Relaxed structures from a DFT study of Ru at the coincidence interface of Ir(111) with Ti-terminated TiN(111)

They can include metastable forms and reference structures, such as a clean host or a free molecule. Learned potentials proposed many of the starting structures, and made any amorphous part.

A slab (Ir95N39RuTi52, net moment 8.3 μB), relaxed in r2SCAN with the first 42 atoms held:
187
Lattice="10.8748 0 0 -5.4374 9.4178 0 0 0 33.45" pbc="T T F"
N 9.21 0.513 12.511
N 1.273 1.18 12.511
N 4.221 1.892 12.548
N 7.12 2.71 12.548
N -0.82 3.412 12.482
N 2.065 4.091 12.491
N 4.962 4.812 12.548
N -2.931 5.579 12.491
N -0.003 6.277 12.458
N 2.887 7.002 12.482
N 5.82 7.72 12.511
N -2.076 8.417 12.482
N 0.857 9.162 12.491
Ti 2.953 0.66 13.664
Ti 5.983 1.402 13.664
Ti 8.821 2.228 13.664
Ti 0.802 2.857 13.676
Ti 3.657 3.531 13.664
Ti 6.663 4.481 13.664
Ti -1.256 5.127 13.667
Ti 1.619 5.767 13.667
Ti 4.529 6.525 13.664
Ti -3.367 7.29 13.676
Ti -0.372 7.937 13.667
Ti 2.556 8.684 13.676
Ti 5.435 9.417 13.651
Ir -0.034 1.551 15.805
Ir -1.351 3.859 15.848
Ir -0.003 6.277 15.814
Ir 2.764 6.319 15.848
Ir 4.106 8.614 15.805
Ir -4.081 8.667 15.805
Ir -1.423 8.653 15.848
Ir 8.103 1.493 15.865
Ir 2.675 1.649 15.865
Ir 1.406 3.979 15.853
Ir -2.698 6.206 15.853
Ir 5.525 6.271 15.865
Ir 1.283 8.647 15.853
Ir 5.364 1.596 15.988
Ir 6.804 3.847 15.988
Ir 4.135 3.97 15.988
Ti 2.924 0.724 6.503
Ti 5.852 1.449 6.508
Ti 8.779 2.172 6.503
Ti 0.834 2.896 6.502
Ti 3.762 3.62 6.509
Ti 6.687 4.344 6.508
Ti -1.259 5.067 6.503
Ti 1.672 5.795 6.503
Ti 4.598 6.518 6.503
Ti -3.351 7.243 6.502
Ti -0.423 7.97 6.503
Ti 2.506 8.693 6.502
Ti 5.434 9.417 6.5
N 4.599 0.241 7.615
N 7.526 0.969 7.614
N -0.419 1.69 7.61
N 2.51 2.411 7.614
N 5.434 3.138 7.619
N 8.361 3.863 7.615
N 0.416 4.585 7.61
N 3.343 5.31 7.615
N 6.267 6.034 7.614
N -1.678 6.76 7.61
N 1.253 7.486 7.61
N 4.178 8.21 7.61
N -3.768 8.931 7.61
Ti 9.199 0.485 8.817
Ti 1.255 1.204 8.817
Ti 4.185 1.93 8.829
Ti 7.106 2.66 8.829
Ti -0.842 3.381 8.82
Ti 2.087 4.098 8.818
Ti 5.013 4.824 8.829
Ti -2.935 5.556 8.818
Ti -0.003 6.277 8.812
Ti 2.925 6.998 8.819
Ti 5.85 7.725 8.817
Ti -2.091 8.452 8.819
Ti 0.839 9.177 8.818
N 2.929 0.716 10.066
N 5.856 1.452 10.076
N 8.784 2.179 10.066
N 0.841 2.892 10.06
N 3.763 3.615 10.076
N 6.683 4.346 10.075
N -1.259 5.07 10.054
N 1.67 5.793 10.054
N 4.59 6.518 10.066
N -3.356 7.239 10.06
N -0.421 7.968 10.054
N 2.506 8.7 10.06
N 5.434 9.416 10.063
Ti 4.613 0.233 11.319
Ti 7.543 0.978 11.312
Ti -0.409 1.695 11.296
Ti 2.509 2.392 11.312
Ti 8.36 3.878 11.318
Ti 0.423 4.586 11.309
Ti 3.33 5.301 11.318
Ti 6.251 6.043 11.312
Ti -1.68 6.753 11.309
Ti 1.249 7.491 11.309
Ti 4.168 8.217 11.297
Ti -3.768 8.919 11.297
Ti 5.434 3.138 11.352
Ir 1.344 0.803 18.115
Ir 9.502 0.763 18.115
Ir 0.006 3.152 18.119
Ir -1.343 5.479 18.135
Ir 1.357 5.517 18.136
Ir -2.714 7.833 18.119
Ir -0.025 7.837 18.136
Ir 2.699 7.848 18.119
Ir 5.457 7.848 18.115
Ir 4.032 0.783 18.155
Ir 6.756 0.759 18.151
Ir 5.434 3.138 18.194
Ir 8.176 3.102 18.155
Ir 2.713 3.183 18.15
Ir 4.094 5.53 18.155
Ir 6.833 5.472 18.151
Ir 8.151 0 20.343
Ir -1.35 2.342 20.345
Ir 1.361 2.355 20.343
Ir -2.706 4.694 20.349
Ir 0.008 4.705 20.346
Ir 2.721 4.727 20.349
Ir -1.369 7.055 20.346
Ir 1.355 7.072 20.346
Ir 4.08 7.078 20.346
Ir 6.795 7.058 20.343
Ir -2.737 9.412 20.345
Ir -0.021 9.411 20.349
Ir 5.435 9.416 20.333
Ir 6.795 2.345 20.365
Ir 4.068 2.357 20.365
Ir 5.442 4.713 20.365
Ir -0.001 1.566 22.577
Ir 2.715 1.567 22.578
Ir 5.434 1.574 22.584
Ir 8.156 1.567 22.578
Ir -1.361 3.92 22.571
Ir 1.359 3.922 22.57
Ir 4.081 3.92 22.584
Ir 6.79 3.919 22.584
Ir -2.722 6.276 22.57
Ir -0.002 6.277 22.565
Ir 2.718 6.278 22.571
Ir 5.435 6.279 22.578
Ir -4.082 8.631 22.577
Ir -1.364 8.632 22.571
Ir 1.357 8.633 22.57
Ir 4.077 8.633 22.577
Ir 1.36 0.783 24.784
Ir 4.081 0.793 24.781
Ir 6.788 0.794 24.78
Ir 9.512 0.784 24.785
Ir 0 3.139 24.779
Ir 2.729 3.138 24.78
Ru 5.435 3.138 24.796
Ir 8.144 3.137 24.781
Ir -1.361 5.49 24.778
Ir 1.359 5.493 24.778
Ir 4.082 5.483 24.781
Ir 6.79 5.481 24.78
Ir -2.721 7.844 24.778
Ir -0.004 7.848 24.778
Ir 2.715 7.848 24.779
Ir 5.435 7.845 24.785
Ir 4.085 2.357 26.947
Ir 6.787 2.358 26.946
Ir 0 4.704 26.948
Ir 5.436 4.697 26.947
Ir -1.363 7.061 26.948
Ir 1.359 7.064 26.948
Ir 5.434 0.001 26.95
Ir 8.154 0 26.951
Ir -1.358 2.353 26.951
Ir 1.36 2.352 26.951
Ir 2.721 4.706 26.951
Ir 8.153 4.705 26.95
Ir 4.076 7.064 26.95
Ir 6.794 7.061 26.951
Ir -2.721 9.414 26.951
Ir 5.436 9.416 26.953

A slab (Ir96N39RuTi52, net moment 5.7 μB), relaxed in r2SCAN with the first 42 atoms held:
188
Lattice="10.8748 0 0 -5.4374 9.4178 0 0 0 33.45" pbc="T T F"
N 9.21 0.513 12.511
N 1.273 1.18 12.511
N 4.221 1.892 12.548
N 7.12 2.71 12.548
N -0.82 3.412 12.482
N 2.065 4.091 12.491
N 4.962 4.812 12.548
N -2.931 5.579 12.491
N -0.003 6.277 12.458
N 2.887 7.002 12.482
N 5.82 7.72 12.511
N -2.076 8.417 12.482
N 0.857 9.162 12.491
Ti 2.953 0.66 13.664
Ti 5.983 1.402 13.664
Ti 8.821 2.228 13.664
Ti 0.802 2.857 13.676
Ti 3.657 3.531 13.664
Ti 6.663 4.481 13.664
Ti -1.256 5.127 13.667
Ti 1.619 5.767 13.667
Ti 4.529 6.525 13.664
Ti -3.367 7.29 13.676
Ti -0.372 7.937 13.667
Ti 2.556 8.684 13.676
Ti 5.435 9.417 13.651
Ir -0.034 1.551 15.805
Ir -1.351 3.859 15.848
Ir -0.003 6.277 15.814
Ir 2.764 6.319 15.848
Ir 4.106 8.614 15.805
Ir -4.081 8.667 15.805
Ir -1.423 8.653 15.848
Ir 8.103 1.493 15.865
Ir 2.675 1.649 15.865
Ir 1.406 3.979 15.853
Ir -2.698 6.206 15.853
Ir 5.525 6.271 15.865
Ir 1.283 8.647 15.853
Ir 5.364 1.596 15.988
Ir 6.804 3.847 15.988
Ir 4.135 3.97 15.988
Ru 5.43 3.136 4.754
Ti 2.946 0.737 6.493
Ti 5.833 1.522 6.491
Ti 8.758 2.183 6.493
Ti 0.834 2.895 6.501
Ti 3.834 3.6 6.491
Ti 6.633 4.29 6.49
Ti -1.264 5.058 6.502
Ti 1.682 5.795 6.502
Ti 4.599 6.493 6.493
Ti -3.352 7.243 6.501
Ti -0.43 7.978 6.502
Ti 2.506 8.695 6.5
Ti 5.434 9.417 6.485
N 4.586 0.239 7.616
N 7.54 0.972 7.608
N -0.423 1.691 7.591
N 2.506 2.398 7.608
N 8.369 3.853 7.616
N 0.421 4.587 7.603
N 3.348 5.322 7.616
N 6.258 6.044 7.608
N -1.679 6.755 7.602
N 1.249 7.489 7.602
N 4.179 8.206 7.59
N -3.764 8.934 7.591
N 5.434 3.138 7.749
Ti 9.207 0.487 8.806
Ti 1.254 1.196 8.806
Ti -0.833 3.378 8.814
Ti 2.098 4.095 8.806
Ti -2.944 5.548 8.805
Ti -0.003 6.277 8.807
Ti 2.923 7.008 8.813
Ti 5.844 7.73 8.806
Ti -2.099 8.446 8.814
Ti 0.837 9.188 8.805
Ti 4.165 1.911 8.854
Ti 7.131 2.652 8.854
Ti 5.007 4.851 8.853
N 2.922 0.711 10.069
N 5.858 1.447 10.083
N 8.792 2.175 10.068
N 0.844 2.891 10.057
N 3.758 3.617 10.083
N 6.687 4.35 10.083
N -1.259 5.069 10.05
N 1.671 5.793 10.05
N 4.589 6.527 10.068
N -3.359 7.236 10.057
N -0.421 7.969 10.05
N 2.506 8.704 10.057
N 5.435 9.416 10.062
Ti 4.615 0.229 11.32
Ti 7.541 0.971 11.314
Ti -0.413 1.695 11.291
Ti 2.504 2.396 11.314
Ti 8.363 3.882 11.32
Ti 0.423 4.586 11.307
Ti 3.325 5.302 11.32
Ti 6.257 6.046 11.314
Ti -1.68 6.753 11.306
Ti 1.248 7.491 11.306
Ti 4.17 8.213 11.292
Ti -3.766 8.922 11.292
Ti 5.434 3.138 11.351
Ir 1.344 0.803 18.115
Ir 9.502 0.763 18.115
Ir 0.006 3.153 18.119
Ir -1.342 5.479 18.135
Ir 1.357 5.517 18.135
Ir -2.714 7.833 18.119
Ir -0.025 7.837 18.136
Ir 2.699 7.848 18.119
Ir 5.457 7.848 18.115
Ir 4.033 0.782 18.155
Ir 6.756 0.76 18.152
Ir 5.434 3.138 18.193
Ir 8.176 3.103 18.156
Ir 2.713 3.184 18.151
Ir 4.094 5.53 18.155
Ir 6.833 5.472 18.151
Ir 8.152 0 20.343
Ir -1.349 2.341 20.345
Ir 1.36 2.354 20.343
Ir 0.008 4.705 20.345
Ir -1.369 7.055 20.344
Ir 1.354 7.072 20.345
Ir 4.08 7.079 20.345
Ir 6.795 7.06 20.343
Ir -2.737 9.411 20.345
Ir 5.435 9.416 20.334
Ir 6.797 2.344 20.364
Ir 4.067 2.356 20.364
Ir -2.708 4.693 20.354
Ir 2.723 4.726 20.354
Ir 5.442 4.714 20.364
Ir -0.021 9.413 20.354
Ir -0.001 1.566 22.577
Ir 2.713 1.565 22.578
Ir 5.434 1.566 22.578
Ir 8.158 1.566 22.578
Ir -1.359 3.921 22.571
Ir 1.357 3.922 22.57
Ir 4.074 3.924 22.578
Ir 6.797 3.923 22.578
Ir -2.721 6.278 22.57
Ir -0.002 6.277 22.564
Ir 2.717 6.28 22.571
Ir 5.435 6.282 22.578
Ir -4.083 8.632 22.577
Ir -1.365 8.63 22.571
Ir 1.358 8.632 22.57
Ir 4.077 8.634 22.577
Ir 1.357 0.782 24.786
Ir 4.075 0.782 24.783
Ir 6.795 0.782 24.783
Ir 9.515 0.783 24.787
Ir 0 3.138 24.782
Ir 2.716 3.139 24.782
Ir 5.436 3.138 24.784
Ir 8.157 3.137 24.783
Ir -1.359 5.491 24.779
Ir 1.357 5.494 24.779
Ir 4.076 5.495 24.783
Ir 6.796 5.492 24.783
Ir -2.721 7.845 24.782
Ir -0.004 7.846 24.779
Ir 2.715 7.848 24.783
Ir 5.435 7.848 24.787
Ir 8.154 0.001 26.956
Ir -1.359 2.353 26.956
Ir 1.361 2.352 26.956
Ir 4.077 2.352 26.954
Ir 6.795 2.353 26.954
Ir 0.001 4.707 26.952
Ir 2.718 4.708 26.953
Ir 5.436 4.707 26.954
Ir 8.156 4.706 26.953
Ir -1.361 7.06 26.952
Ir 1.358 7.063 26.952
Ir 4.076 7.063 26.956
Ir 6.794 7.06 26.956
Ir -2.72 9.415 26.956
Ir -0.003 9.416 26.953
Ir 5.436 9.416 26.958

A slab (Ir95N39RuTi52, net moment 8.3 μB), relaxed in r2SCAN with the first 42 atoms held:
187
Lattice="10.8748 0 0 -5.4374 9.4178 0 0 0 33.45" pbc="T T F"
N 9.21 0.513 12.511
N 1.273 1.18 12.511
N 4.221 1.892 12.548
N 7.12 2.71 12.548
N -0.82 3.412 12.482
N 2.065 4.091 12.491
N 4.962 4.812 12.548
N -2.931 5.579 12.491
N -0.003 6.277 12.458
N 2.887 7.002 12.482
N 5.82 7.72 12.511
N -2.076 8.417 12.482
N 0.857 9.162 12.491
Ti 2.953 0.66 13.664
Ti 5.983 1.402 13.664
Ti 8.821 2.228 13.664
Ti 0.802 2.857 13.676
Ti 3.657 3.531 13.664
Ti 6.663 4.481 13.664
Ti -1.256 5.127 13.667
Ti 1.619 5.767 13.667
Ti 4.529 6.525 13.664
Ti -3.367 7.29 13.676
Ti -0.372 7.937 13.667
Ti 2.556 8.684 13.676
Ti 5.435 9.417 13.651
Ir -0.034 1.551 15.805
Ir -1.351 3.859 15.848
Ir -0.003 6.277 15.814
Ir 2.764 6.319 15.848
Ir 4.106 8.614 15.805
Ir -4.081 8.667 15.805
Ir -1.423 8.653 15.848
Ir 8.103 1.493 15.865
Ir 2.675 1.649 15.865
Ir 1.406 3.979 15.853
Ir -2.698 6.206 15.853
Ir 5.525 6.271 15.865
Ir 1.283 8.647 15.853
Ir 5.364 1.596 15.988
Ir 6.804 3.847 15.988
Ir 4.135 3.97 15.988
Ti 2.924 0.724 6.504
Ti 5.852 1.449 6.509
Ti 8.779 2.172 6.504
Ti 0.834 2.896 6.503
Ti 3.762 3.62 6.509
Ti 6.687 4.344 6.509
Ti -1.259 5.067 6.503
Ti 1.672 5.795 6.503
Ti 4.598 6.518 6.504
Ti -3.351 7.243 6.502
Ti -0.424 7.97 6.503
Ti 2.506 8.693 6.502
Ti 5.434 9.417 6.5
N 4.599 0.241 7.615
N 7.526 0.969 7.615
N -0.419 1.69 7.61
N 2.51 2.411 7.615
N 5.434 3.138 7.619
N 8.36 3.863 7.615
N 0.416 4.585 7.61
N 3.343 5.31 7.615
N 6.267 6.034 7.615
N -1.678 6.76 7.61
N 1.252 7.486 7.61
N 4.178 8.21 7.61
N -3.768 8.931 7.61
Ti 9.199 0.485 8.817
Ti 1.255 1.204 8.817
Ti 4.184 1.93 8.829
Ti 7.106 2.66 8.829
Ti -0.842 3.381 8.82
Ti 2.087 4.098 8.818
Ti 5.013 4.824 8.829
Ti -2.935 5.556 8.818
Ti -0.003 6.277 8.812
Ti 2.925 6.998 8.82
Ti 5.85 7.725 8.817
Ti -2.091 8.452 8.82
Ti 0.839 9.177 8.818
N 2.929 0.716 10.066
N 5.856 1.452 10.076
N 8.784 2.179 10.066
N 0.841 2.892 10.06
N 3.763 3.615 10.076
N 6.683 4.346 10.076
N -1.259 5.07 10.055
N 1.67 5.793 10.055
N 4.589 6.518 10.066
N -3.356 7.239 10.06
N -0.421 7.968 10.055
N 2.506 8.7 10.06
N 5.434 9.416 10.063
Ti 4.613 0.233 11.319
Ti 7.543 0.978 11.312
Ti -0.409 1.695 11.297
Ti 2.509 2.392 11.312
Ti 8.36 3.878 11.319
Ti 0.423 4.585 11.309
Ti 3.33 5.301 11.319
Ti 6.251 6.043 11.312
Ti -1.68 6.753 11.309
Ti 1.249 7.491 11.309
Ti 4.168 8.217 11.297
Ti -3.768 8.919 11.297
Ti 5.434 3.138 11.352
Ir 1.344 0.803 18.114
Ir 9.502 0.763 18.115
Ir 0.005 3.152 18.118
Ir -1.344 5.479 18.134
Ir 1.357 5.517 18.14
Ir -2.714 7.833 18.118
Ir -0.026 7.838 18.135
Ir 2.699 7.849 18.118
Ir 5.457 7.848 18.114
Ir 4.032 0.782 18.155
Ir 6.756 0.76 18.152
Ir 5.435 3.138 18.194
Ir 8.176 3.102 18.156
Ir 2.714 3.183 18.151
Ir 4.095 5.53 18.155
Ir 6.833 5.472 18.151
Ir 8.152 0.001 20.344
Ir -1.35 2.341 20.346
Ir 1.36 2.354 20.342
Ir 0.009 4.705 20.343
Ir -1.369 7.055 20.344
Ir 1.354 7.071 20.343
Ir 4.08 7.079 20.345
Ir 6.795 7.06 20.342
Ir -2.737 9.412 20.345
Ir 5.435 9.417 20.333
Ir 6.796 2.344 20.367
Ir 4.068 2.356 20.365
Ir -2.709 4.692 20.354
Ir 2.723 4.727 20.352
Ir 5.443 4.714 20.365
Ir -0.022 9.414 20.355
Ir -0.002 1.566 22.577
Ir 2.714 1.566 22.578
Ir 5.436 1.567 22.582
Ir 8.157 1.567 22.582
Ir -1.357 3.921 22.564
Ir 1.357 3.922 22.569
Ir 4.072 3.925 22.572
Ir 6.798 3.921 22.582
Ir -2.722 6.276 22.571
Ir -0.002 6.277 22.564
Ir 2.717 6.28 22.57
Ir 5.435 6.28 22.578
Ir -4.083 8.632 22.577
Ir -1.364 8.631 22.571
Ir 1.358 8.63 22.564
Ir 4.076 8.635 22.577
Ir 1.357 0.783 24.787
Ir 4.074 0.782 24.785
Ir 6.795 0.79 24.803
Ir 9.516 0.782 24.788
Ir -0.001 3.139 24.778
Ir 2.717 3.14 24.777
Ir 5.442 3.135 24.804
Ir 8.15 3.133 24.804
Ir -1.359 5.489 24.774
Ir 1.357 5.495 24.781
Ir 4.075 5.493 24.778
Ir 6.796 5.493 24.784
Ir -2.721 7.844 24.783
Ir -0.002 7.846 24.774
Ir 2.714 7.849 24.778
Ir 5.434 7.847 24.787
Ru 6.796 2.353 26.93
Ir 5.433 0 26.951
Ir 8.154 0.003 26.954
Ir 1.361 2.353 26.956
Ir 4.077 2.35 26.953
Ir 9.515 2.352 26.953
Ir -0.002 4.705 26.95
Ir 2.721 4.706 26.951
Ir 5.438 4.707 26.952
Ir 8.153 4.706 26.951
Ir -1.361 7.06 26.952
Ir 1.357 7.067 26.95
Ir 4.075 7.063 26.956
Ir 6.794 7.059 26.957
Ir -2.72 9.415 26.956
Ir 5.435 9.417 26.959
